Relaxed structures from a DFT study of the reaction Ti* + HfCl4(g) → [1 Hf in Ti's place]* + TiCl4(g) at a top Ti atom (originally bonded to 5 O) on bare anatase TiO2(101)

They can include metastable forms and reference structures, such as a clean host or a free molecule. Learned potentials proposed many of the starting structures, and made any amorphous part.

A slab (HfO128Ti63), relaxed in r2SCAN+rVV10 with the first 48 atoms held:
192
Lattice="12.7285 0 0 -3.7716 12.1569 0 0 0 32.5" pbc="T T F"
O 11.499 0.903 6
O 6.255 2.423 6
O 1.01 3.942 6
O 8.494 5.462 6
O 3.249 6.982 6
O -1.995 8.501 6
O 5.488 10.021 6
O 0.244 11.54 6
O 8.688 0.63 6.66
O 3.443 2.15 6.66
O 10.927 3.67 6.66
O 5.682 5.189 6.66
O 0.438 6.709 6.66
O 7.922 8.229 6.66
O 2.677 9.748 6.66
O -2.568 11.268 6.66
Ti 2.732 0.33 6.878
Ti 10.216 1.849 6.878
Ti 4.971 3.369 6.878
Ti -0.273 4.889 6.878
Ti 7.211 6.408 6.878
Ti 1.966 7.928 6.878
Ti 9.45 9.448 6.878
Ti 4.205 10.967 6.878
Ti 12.449 0.203 7.408
O 1.151 1.494 7.402
Ti 7.205 1.722 7.408
O 8.635 3.014 7.402
Ti 1.96 3.242 7.408
O 3.39 4.533 7.402
Ti 9.444 4.762 7.408
O -1.854 6.053 7.402
Ti 4.199 6.281 7.408
O 5.63 7.573 7.402
Ti -1.045 7.801 7.408
O 0.385 9.092 7.402
Ti 6.439 9.32 7.408
O 7.869 10.612 7.402
Ti 1.194 10.84 7.408
O 2.624 12.132 7.402
O 10.98 1.286 8.378
O 5.735 2.806 8.378
O 0.491 4.326 8.378
O 7.974 5.845 8.378
O 2.73 7.365 8.378
O -2.515 8.884 8.378
O 4.969 10.404 8.378
O -0.276 11.924 8.378
O 2.304 2.99 9.447
O 9.789 4.508 9.45
O -0.7 7.548 9.45
O -3.707 12.107 9.447
O 7.549 1.469 9.45
O 4.543 6.029 9.451
O 6.782 9.068 9.451
O 1.54 10.586 9.451
Ti 11.385 0.987 10.322
Ti 6.143 2.507 10.322
Ti 0.897 4.027 10.322
Ti 8.38 5.546 10.323
Ti 3.136 7.067 10.324
Ti -2.109 8.584 10.322
Ti 5.373 10.104 10.325
Ti 0.135 11.621 10.319
O 4.701 1.225 10.379
O -0.545 2.744 10.381
O 6.939 4.264 10.381
O 1.695 5.784 10.381
O 9.178 7.303 10.381
O 3.933 8.823 10.382
O -1.311 10.341 10.379
O 6.172 11.861 10.381
O 2.374 0.594 10.927
O 9.859 2.112 10.931
O 4.615 3.633 10.929
O -0.63 5.152 10.931
O 6.853 6.671 10.929
O 1.608 8.191 10.934
O 9.092 9.709 10.929
O 3.848 11.23 10.934
Ti 8.43 0.82 10.989
Ti 3.186 2.338 10.982
Ti 10.669 3.86 10.986
Ti 5.424 5.38 10.988
Ti 0.181 6.899 10.988
Ti 7.663 8.42 10.987
Ti 2.42 9.937 11.001
Ti -2.824 11.458 10.982
O 12.24 0.354 11.843
O 7 1.878 11.846
O 1.754 3.398 11.843
O 9.237 4.915 11.847
O 3.994 6.439 11.849
O -1.253 7.951 11.846
O 6.228 9.471 11.849
O 0.985 10.995 11.842
O 3.531 2.09 12.947
O -2.485 11.202 12.948
O 8.774 0.565 12.957
O 11.014 3.606 12.955
O 5.77 5.131 12.956
O 0.526 6.645 12.957
O 8.003 8.162 12.956
O 2.762 9.686 12.967
Ti 12.582 0.104 13.808
Ti 7.341 1.623 13.812
Ti 2.094 3.146 13.807
Ti 9.58 4.662 13.814
Ti 4.336 6.189 13.816
Ti -0.909 7.701 13.813
Ti 6.568 9.218 13.816
Ti 1.332 10.739 13.81
O 5.911 0.336 13.864
O 0.662 1.854 13.857
O 8.152 3.371 13.87
O 2.908 4.892 13.873
O 10.39 6.408 13.87
O 5.141 7.932 13.892
O -0.104 9.448 13.864
O 7.384 10.966 13.873
O 11.072 1.217 14.428
O 5.826 2.742 14.416
O 0.584 4.258 14.428
O 8.069 5.776 14.429
O 2.821 7.3 14.43
O -2.426 8.816 14.416
O 5.058 10.336 14.43
O -0.189 11.86 14.419
Ti 4.383 1.455 14.466
Ti -0.858 2.975 14.474
Ti 6.622 4.497 14.474
Ti 1.381 6.017 14.482
Ti 8.862 7.536 14.474
Ti 3.609 9.061 14.524
Ti -1.625 10.576 14.466
Ti 5.857 12.092 14.482
O 2.967 2.484 15.34
O 2.184 10.112 15.347
O -3.028 11.623 15.34
O 8.227 0.977 15.352
O 10.464 4.011 15.352
O 5.222 5.535 15.355
O -0.03 7.047 15.352
O 7.455 8.565 15.355
O 4.796 1.173 16.418
O -0.447 2.672 16.424
O 7.034 4.179 16.425
O 1.801 5.722 16.431
O 9.287 7.237 16.425
O -1.234 10.265 16.418
O 6.263 11.778 16.431
O 3.971 8.795 16.46
Ti 8.564 0.713 17.392
O 1.89 0.95 17.385
Ti 3.321 2.235 17.376
O 9.383 2.463 17.391
Ti 10.81 3.756 17.388
O 4.128 3.975 17.35
Ti 5.572 5.237 17.392
O -1.107 5.502 17.391
Ti 0.322 6.803 17.391
O 6.407 7 17.401
Ti 7.843 8.319 17.392
O 1.093 8.555 17.383
Ti 2.5 9.878 17.416
O 8.621 10.073 17.351
Ti -2.685 11.359 17.376
O 3.347 11.615 17.383
Ti 5.552 0.614 17.922
Ti 0.312 2.112 17.924
Ti 7.811 3.62 17.921
Ti 2.538 5.126 17.936
Ti 10.051 6.66 17.921
Ti -0.476 9.709 17.922
Ti 7.05 11.251 17.936
O 9.332 4.845 18.149
Hf 4.791 8.19 18.082
O 1.022 10.967 18.127
O 12.336 0.292 18.157
O 7.094 1.816 18.158
O 1.842 3.324 18.157
O -1.167 7.879 18.158
O 4.088 6.274 18.263
O 6.412 9.43 18.263
O 9.516 0.021 18.804
O 4.268 1.561 18.797
O 11.758 3.057 18.801
O 6.514 4.552 18.804
O 1.265 6.099 18.804
O 8.776 7.623 18.804
O -1.761 10.654 18.797
O 3.338 9.261 18.886
